Relaxed crystal structures

Ca5Au2Te2 (R-3m), relaxed in r2SCAN+rVV10:
{"group": "R-3m", "cell": {"a": 4.396, "c": 50.794}, "sites": [["Ca", "3a", 0, 0, 0], ["Ca", "6c", 0, 0, 0.4067], ["Ca", "6c", 0, 0, 0.1967], ["Au", "6c", 0, 0, 0.108], ["Te", "6c", 0, 0, 0.2967]]}

Ba5Au4Te3 (P-3m1), relaxed in r2SCAN+rVV10:
{"group": "P-3m1", "cell": {"a": 4.865, "c": 20.611}, "sites": [["Ba", "1a", 0, 0, 0], ["Ba", "2c", 0, 0, 0.1989], ["Ba", "2d", "2/3", "1/3", 0.3998], ["Au", "2d", "1/3", "2/3", 0.0946], ["Au", "2d", "2/3", "1/3", 0.1], ["Te", "2d", "1/3", "2/3", 0.2996], ["Te", "1b", 0, 0, 0.5]]}

Sr5Au4Te3 (P-3m1), relaxed in r2SCAN+rVV10:
{"group": "P-3m1", "cell": {"a": 4.715, "c": 19.393}, "sites": [["Sr", "1a", 0, 0, 0], ["Sr", "2c", 0, 0, 0.2015], ["Sr", "2d", "2/3", "1/3", 0.4008], ["Au", "2d", "1/3", "2/3", 0.0934], ["Au", "2d", "2/3", "1/3", 0.1015], ["Te", "2d", "1/3", "2/3", 0.3016], ["Te", "1b", 0, 0, 0.5]]}

Ca5Au4Te3 (P-3m1), relaxed in r2SCAN+rVV10:
{"group": "P-3m1", "cell": {"a": 4.595, "c": 18.146}, "sites": [["Ca", "1a", 0, 0, 0], ["Ca", "2c", 0, 0, 0.2018], ["Ca", "2d", "2/3", "1/3", 0.401], ["Au", "2d", "1/3", "2/3", 0.0909], ["Au", "2d", "2/3", "1/3", 0.102], ["Te", "2d", "1/3", "2/3", 0.302], ["Te", "1b", 0, 0, 0.5]]}

Sr3Mg2Au2Te2 (R-3m), relaxed in r2SCAN+rVV10:
{"group": "R-3m", "cell": {"a": 4.563, "c": 46.099}, "sites": [["Sr", "3b", 0, 0, 0.5], ["Sr", "6c", 0, 0, 0.0805], ["Mg", "6c", 0, 0, 0.3119], ["Au", "6c", 0, 0, 0.371], ["Te", "6c", 0, 0, 0.2096]]}

Ba3Mg2Au2Te2 (R-3m), relaxed in r2SCAN+rVV10:
{"group": "R-3m", "cell": {"a": 4.714, "c": 48.247}, "sites": [["Ba", "3b", 0, 0, 0.5], ["Ba", "6c", 0, 0, 0.0785], ["Mg", "6c", 0, 0, 0.3128], ["Au", "6c", 0, 0, 0.3687], ["Te", "6c", 0, 0, 0.2107]]}

Ca3Mg2Au2Te2 (R-3m), relaxed in r2SCAN+rVV10:
{"group": "R-3m", "cell": {"a": 4.436, "c": 43.79}, "sites": [["Ca", "3b", 0, 0, 0.5], ["Ca", "6c", 0, 0, 0.0821], ["Mg", "6c", 0, 0, 0.3111], ["Au", "6c", 0, 0, 0.3738], ["Te", "6c", 0, 0, 0.2089]]}

Ba3Ca2Au2Te2 (R-3m), relaxed in r2SCAN+rVV10:
{"group": "R-3m", "cell": {"a": 4.894, "c": 49.209}, "sites": [["Ba", "3b", 0, 0, 0.5], ["Ba", "6c", 0, 0, 0.083], ["Ca", "6c", 0, 0, 0.3112], ["Au", "6c", 0, 0, 0.3738], ["Te", "6c", 0, 0, 0.2084]]}

Ba3Ca2Au2Te2 (R-3m), relaxed in PBEsol:
{"group": "R-3m", "cell": {"a": 4.861, "c": 48.621}, "sites": [["Ba", "3b", 0, 0, 0.5], ["Ba", "6c", 0, 0, 0.0832], ["Ca", "6c", 0, 0, 0.311], ["Au", "6c", 0, 0, 0.3741], ["Te", "6c", 0, 0, 0.2084]]}
